Relaxed structures from a DFT study of one Ni atom on free-standing pristine graphene, at 6% biaxial tension

They can include metastable forms and reference structures, such as a clean host or a free molecule. Learned potentials proposed many of the starting structures, and made any amorphous part.

A slab (C72Ni, net moment 2 μB), relaxed in r2SCAN+rVV10:
73
Lattice="15.6122 0 0 -7.8061 13.5206 0 0 0 14" pbc="T T F"
C 1.318 0.762 6.294
C 3.912 0.756 6.323
C 6.507 0.751 6.324
C 9.102 0.751 6.321
C 11.698 0.756 6.319
C 14.292 0.762 6.293
C -0.001 1.523 6.293
C 2.623 1.516 6.32
C 5.208 1.504 6.324
C 7.805 1.503 6.322
C 10.401 1.504 6.32
C 12.986 1.516 6.316
C -0.001 3.031 6.319
C 2.61 3.011 6.323
C 5.206 3.007 6.324
C 7.805 3.006 6.322
C 10.403 3.007 6.319
C 13 3.011 6.319
C -1.304 3.767 6.32
C 1.301 3.767 6.323
C 3.906 3.76 6.325
C 6.505 3.757 6.323
C 9.104 3.757 6.32
C 11.703 3.76 6.319
C -1.304 5.264 6.321
C 1.301 5.264 6.323
C 3.904 5.261 6.324
C 6.505 5.258 6.322
C 9.105 5.258 6.32
C 11.706 5.261 6.32
C -2.605 6.013 6.32
C -0.001 6.014 6.322
C 2.602 6.013 6.324
C 5.203 6.009 6.323
C 7.805 6.007 6.321
C 10.406 6.009 6.32
C -2.603 7.512 6.321
C -0.001 7.514 6.322
C 2.601 7.512 6.324
C 5.201 7.508 6.323
C 7.805 7.507 6.321
C 10.409 7.508 6.32
C -3.903 8.26 6.321
C -1.302 8.263 6.322
C 1.299 8.263 6.323
C 3.9 8.26 6.323
C 6.502 8.257 6.322
C 9.107 8.257 6.321
C -3.9 9.761 6.322
C -1.301 9.764 6.323
C 1.298 9.764 6.323
C 3.897 9.761 6.322
C 6.503 9.754 6.321
C 9.107 9.754 6.321
C -5.197 10.51 6.322
C -2.6 10.514 6.323
C -0.002 10.515 6.323
C 2.597 10.514 6.322
C 5.194 10.51 6.321
C 7.805 10.49 6.318
C -5.183 12.005 6.32
C -2.597 12.017 6.324
C -0.001 12.018 6.323
C 2.595 12.017 6.321
C 5.181 12.005 6.318
C 7.805 11.998 6.293
C -6.488 12.759 6.295
C -3.894 12.765 6.323
C -1.299 12.77 6.324
C 1.296 12.77 6.322
C 3.892 12.765 6.32
C 6.486 12.759 6.293
Ni 15.61 0 7.707

A slab (C72Ni, net moment 2 μB), relaxed in r2SCAN+rVV10:
73
Lattice="15.6122 0 0 -7.8061 13.5206 0 0 0 14" pbc="T T F"
C 1.34 0.728 6.317
C 3.926 0.739 6.321
C 6.522 0.741 6.323
C 9.118 0.739 6.323
C 11.703 0.728 6.32
C 14.328 0.72 6.292
C 0.035 1.482 6.292
C 2.629 1.488 6.32
C 5.224 1.492 6.322
C 7.819 1.492 6.323
C 10.415 1.488 6.323
C 13.009 1.482 6.294
C 0.035 3.005 6.292
C 2.629 2.999 6.32
C 5.224 2.995 6.322
C 7.819 2.994 6.323
C 10.415 2.999 6.323
C 13.009 3.005 6.296
C 3.925 3.748 6.322
C 6.521 3.746 6.323
C 9.118 3.747 6.324
C -1.285 3.766 6.294
C 1.34 3.759 6.318
C 11.703 3.759 6.321
C 6.522 5.249 6.323
C 9.12 5.25 6.323
C -1.284 5.274 6.32
C 1.326 5.254 6.321
C 3.923 5.25 6.322
C 11.717 5.254 6.323
C -2.587 6.01 6.323
C 0.017 6.01 6.322
C 2.623 6.003 6.322
C 5.222 6 6.322
C 7.821 6 6.323
C 10.42 6.003 6.324
C -2.587 7.507 6.323
C 0.018 7.507 6.323
C 2.62 7.504 6.322
C 5.221 7.501 6.322
C 7.822 7.501 6.323
C 10.423 7.504 6.323
C -3.889 8.256 6.323
C -1.285 8.257 6.323
C 1.319 8.256 6.323
C 3.92 8.252 6.323
C 6.521 8.25 6.322
C 9.123 8.252 6.323
C -3.886 9.755 6.323
C -1.285 9.757 6.323
C 1.317 9.755 6.323
C 3.918 9.751 6.322
C 6.522 9.75 6.322
C 9.125 9.751 6.322
C -5.186 10.503 6.322
C -2.585 10.506 6.323
C 0.015 10.506 6.323
C 2.616 10.503 6.323
C 5.219 10.5 6.322
C 7.824 10.5 6.322
C -5.183 12.004 6.321
C -2.584 12.007 6.322
C 0.015 12.007 6.323
C 2.614 12.004 6.323
C 5.219 11.997 6.321
C 7.824 11.997 6.32
C 6.521 12.733 6.318
C -6.48 12.753 6.32
C -3.883 12.757 6.321
C -1.285 12.758 6.323
C 1.314 12.757 6.323
C 3.911 12.753 6.322
Ni -1.28 2.241 7.708

A slab (C72Ni, net moment 2 μB), relaxed in r2SCAN+rVV10:
73
Lattice="15.6122 0 0 -7.8061 13.5206 0 0 0 14" pbc="T T F"
C 1.291 0.715 6.292
C 3.916 0.723 6.317
C 6.501 0.734 6.321
C 9.097 0.736 6.321
C 11.693 0.734 6.32
C 14.279 0.723 6.316
C -0.028 1.477 6.292
C 2.61 1.477 6.293
C 5.204 1.483 6.32
C 7.799 1.487 6.321
C 10.394 1.487 6.321
C 12.99 1.483 6.319
C -0.028 3 6.293
C 2.61 2.999 6.294
C 5.204 2.994 6.32
C 7.8 2.989 6.321
C 10.394 2.989 6.321
C 12.99 2.994 6.319
C 6.501 3.742 6.321
C 9.097 3.741 6.321
C 11.693 3.742 6.32
C -1.334 3.753 6.317
C 1.291 3.761 6.294
C 3.915 3.753 6.318
C -1.32 5.249 6.32
C 3.902 5.249 6.321
C 6.499 5.245 6.321
C 9.097 5.244 6.321
C 11.696 5.245 6.321
C 1.291 5.269 6.318
C -2.617 5.998 6.321
C -0.012 6.005 6.32
C 2.593 6.005 6.321
C 5.198 5.998 6.321
C 7.798 5.995 6.321
C 10.396 5.995 6.321
C -2.614 7.499 6.321
C -0.011 7.502 6.321
C 2.593 7.502 6.321
C 5.196 7.499 6.321
C 7.797 7.496 6.321
C 10.397 7.495 6.321
C -3.914 8.247 6.321
C 6.495 8.247 6.321
C 9.097 8.245 6.321
C -1.313 8.25 6.321
C 1.291 8.252 6.321
C 3.894 8.25 6.321
C -3.912 9.746 6.321
C -1.311 9.75 6.321
C 3.893 9.75 6.321
C 6.493 9.746 6.32
C 9.097 9.745 6.32
C 1.291 9.752 6.321
C -5.213 10.495 6.32
C -2.61 10.498 6.321
C -0.009 10.501 6.321
C 2.591 10.501 6.321
C 5.192 10.498 6.32
C 7.794 10.495 6.32
C -5.213 11.992 6.319
C -2.608 11.999 6.32
C -0.008 12.002 6.321
C 2.59 12.002 6.321
C 5.19 11.999 6.32
C 7.795 11.992 6.319
C -6.515 12.728 6.316
C -3.905 12.748 6.319
C 6.486 12.748 6.319
C -1.308 12.752 6.321
C 1.291 12.753 6.321
C 3.889 12.752 6.32
Ni 1.29 2.237 7.708

A slab (C72Ni, net moment 2 μB), relaxed in r2SCAN+rVV10:
73
Lattice="15.6122 0 0 -7.8061 13.5206 0 0 0 14" pbc="T T F"
Ni 15.61 -0.001 6.998
C 1.745 0.657 7
C 4.058 0.764 7.002
C 6.572 0.756 7.001
C 9.106 0.752 7.001
C 11.638 0.774 7
C 14.169 1.185 6.999
C 5.303 1.514 7.001
C 7.832 1.51 7.001
C 10.377 1.514 7.001
C 2.797 1.563 7.001
C 12.859 1.643 7
C -0.307 1.841 6.999
C 5.248 3.011 7.001
C 7.814 3.01 7.001
C 10.379 3.041 7.001
C 2.655 3.054 7.001
C 12.92 3.134 7.001
C -0.047 3.204 7.001
C 1.315 3.828 7.001
C 3.926 3.776 7.001
C 6.521 3.755 7.001
C 9.098 3.772 7.001
C 11.648 3.838 7.001
C -1.37 3.897 7.001
C 6.504 5.248 7.001
C 1.304 5.289 7.001
C 3.902 5.258 7.001
C 9.097 5.264 7.001
C 11.67 5.315 7.001
C -1.343 5.351 7.001
C 2.6 6.01 7.001
C 5.195 5.982 7.001
C 7.794 5.995 7.001
C 10.387 6.029 7.001
C -2.634 6.07 7.001
C -0.019 6.052 7.001
C -2.61 7.539 7.001
C -0.012 7.526 7.001
C 2.581 7.492 7.001
C 5.172 7.451 7.001
C 7.787 7.469 7.001
C 10.407 7.511 7.001
C 3.864 8.206 7.001
C 6.462 8.17 7.001
C 9.11 8.232 7.001
C -3.904 8.263 7.001
C -1.303 8.273 7.001
C 1.291 8.258 7.001
C 6.436 9.623 7.001
C -3.88 9.746 7.001
C 1.293 9.749 7.001
C 3.842 9.683 7.001
C 9.122 9.693 7.001
C -1.285 9.767 7.002
C 7.758 10.317 7
C 5.114 10.387 7.001
C -5.151 10.467 7.001
C -2.558 10.511 7.001
C 0.007 10.512 7.001
C 2.573 10.48 7.001
C 7.499 11.679 6.998
C 5.053 11.879 7
C -5.009 11.959 7.001
C -2.503 12.008 7.002
C 0.025 12.011 7.001
C 2.571 12.007 7.001
C 6.362 12.336 6.998
C 3.831 12.747 7
C -3.748 12.758 7.002
C -1.235 12.766 7.001
C 1.299 12.769 7.001
C -6.06 12.865 7
